Relaxed surfaces of NdPO4 (I41/amd)

Miller indices refer to the conventional cell with roughly a = 7.1 Å, c = 6.3 Å. A slab's termination, or an adsorbate's site, needn't be the most stable one. Unless it was free, the lattice is the bulk crystal's, which may come from another functional.

A (100) slab (6 Nd, 24 O and 6 P atoms), relaxed in r2SCAN:
36
Lattice="6.2149 0 0 0 7.1178 0 0 0 25.0708" pbc="T T F"
O 0.179 1.779 7.792
O 6.036 5.338 7.792
O 4.403 0.578 8.905
P 5.394 1.779 8.925
O 4.403 2.981 8.905
O 1.811 4.137 8.905
P 0.821 5.338 8.925
O 1.811 6.54 8.905
Nd 2.22 1.779 9.024
Nd 3.995 5.338 9.024
O 0.061 1.779 10.221
O 6.154 5.338 10.221
O 2.886 1.779 11.319
O 3.329 5.338 11.319
O 4.789 0.559 12.535
Nd 0.725 1.779 12.535
P 3.843 1.779 12.535
O 4.789 3 12.535
O 1.425 4.118 12.535
P 2.372 5.338 12.535
Nd 5.49 5.338 12.535
O 1.425 6.559 12.535
O 2.886 1.779 13.751
O 3.329 5.338 13.751
O 0.061 1.779 14.85
O 6.154 5.338 14.85
Nd 2.22 1.779 16.047
Nd 3.995 5.338 16.047
P 5.394 1.779 16.146
P 0.821 5.338 16.146
O 4.403 0.578 16.165
O 4.403 2.981 16.165
O 1.811 4.137 16.165
O 1.811 6.54 16.165
O 0.179 1.779 17.279
O 6.036 5.338 17.279

A (101) slab (6 Nd, 24 O and 6 P atoms), relaxed in r2SCAN:
36
Lattice="5.9151 0 0 -1.6325 5.6853 0 0 0 28.3941" pbc="T T F"
Nd 1.555 1.057 8.008
O 3.275 2.636 8.093
O -1.12 4.652 8.093
O 1.697 5.405 8.669
O -0.201 2.379 8.762
P 4.448 3.333 8.788
P 1.493 5.559 10.161
O 1.872 0.818 10.274
O 4.202 3.518 10.321
O 4.335 0.489 10.892
O 1.236 4.226 10.892
Nd 0.111 2.144 11.281
Nd 3.13 4.326 12.436
O 0.555 0.288 12.894
O 2.018 2.23 12.894
O 4.977 2.934 13.271
O 1.388 5.638 13.534
P 1.789 0.88 13.602
P 4.741 3.113 14.792
O 3.509 4.04 14.86
O 1.553 1.058 15.123
O 4.512 1.763 15.501
O 0.06 3.705 15.501
Nd 1.768 5.352 15.958
Nd 0.504 1.848 17.113
O 2.194 3.504 17.502
O 3.662 5.452 17.502
O 2.328 0.474 18.073
O 4.658 3.175 18.121
P 3.404 4.119 18.233
P 2.082 0.66 19.606
O 0.816 1.613 19.632
O 3.2 4.273 19.725
O 3.255 1.357 20.301
O 0.103 5.025 20.301
Nd 4.975 2.936 20.386

A (310) slab (10 Nd, 40 O and 10 P atoms), relaxed in r2SCAN:
60
Lattice="6.2149 0 0 -3.1074 11.2543 0 0 0 27.957" pbc="T T F"
O 2.729 10.444 7.793
O 1.737 0.522 8.467
P -2.42 10.732 8.848
O 3.184 6.957 8.931
Nd 0.685 10.676 8.996
O -1.507 9.5 9.227
O 1.187 8.451 9.615
O 2.938 3.514 10.019
P 2.195 7.32 10.012
Nd -0.988 7.339 10.104
O 2.902 11.149 10.083
O 1.215 6.168 10.369
O -1.307 5.037 10.676
P 3.931 3.902 11.092
O 3.266 0.151 11.157
Nd 0.888 3.944 11.17
O 3.08 7.724 11.24
O 4.928 2.763 11.462
O 1.385 1.713 11.934
P 2.32 0.552 12.313
Nd 5.437 0.564 12.288
O 3.047 4.334 12.308
O -0.26 8.067 12.285
O -1.742 10.655 12.699
O 1.647 9.6 13.062
O 3.283 0.945 13.45
O 0.249 4.682 13.355
P 0.703 8.44 13.44
Nd 3.8 8.451 13.447
O 1.656 7.284 13.823
O -1.656 6.221 14.134
O -0.175 1.306 14.507
P -0.703 5.065 14.517
Nd 2.415 5.054 14.51
O -0.249 8.823 14.602
O 4.568 3.905 14.895
O 1.742 2.85 15.258
P 0.788 1.699 15.644
O 3.168 9.171 15.649
Nd 3.886 1.687 15.669
O 0.26 5.438 15.672
O 1.722 0.538 16.023
O 1.287 10.742 16.495
O 3.135 5.781 16.717
O -0.159 2.1 16.8
Nd -0.888 9.561 16.787
P 2.284 9.603 16.865
O 1.307 8.468 17.281
O -1.215 7.337 17.588
O 3.313 2.356 17.874
Nd 0.988 6.166 17.853
P 4.02 6.185 17.945
O 3.276 9.992 17.938
O -1.187 5.054 18.342
O 1.507 4.005 18.73
Nd -0.685 2.83 18.961
O 3.031 6.548 19.026
P 2.42 2.773 19.109
O 1.37 1.729 19.49
O 3.486 3.061 20.164
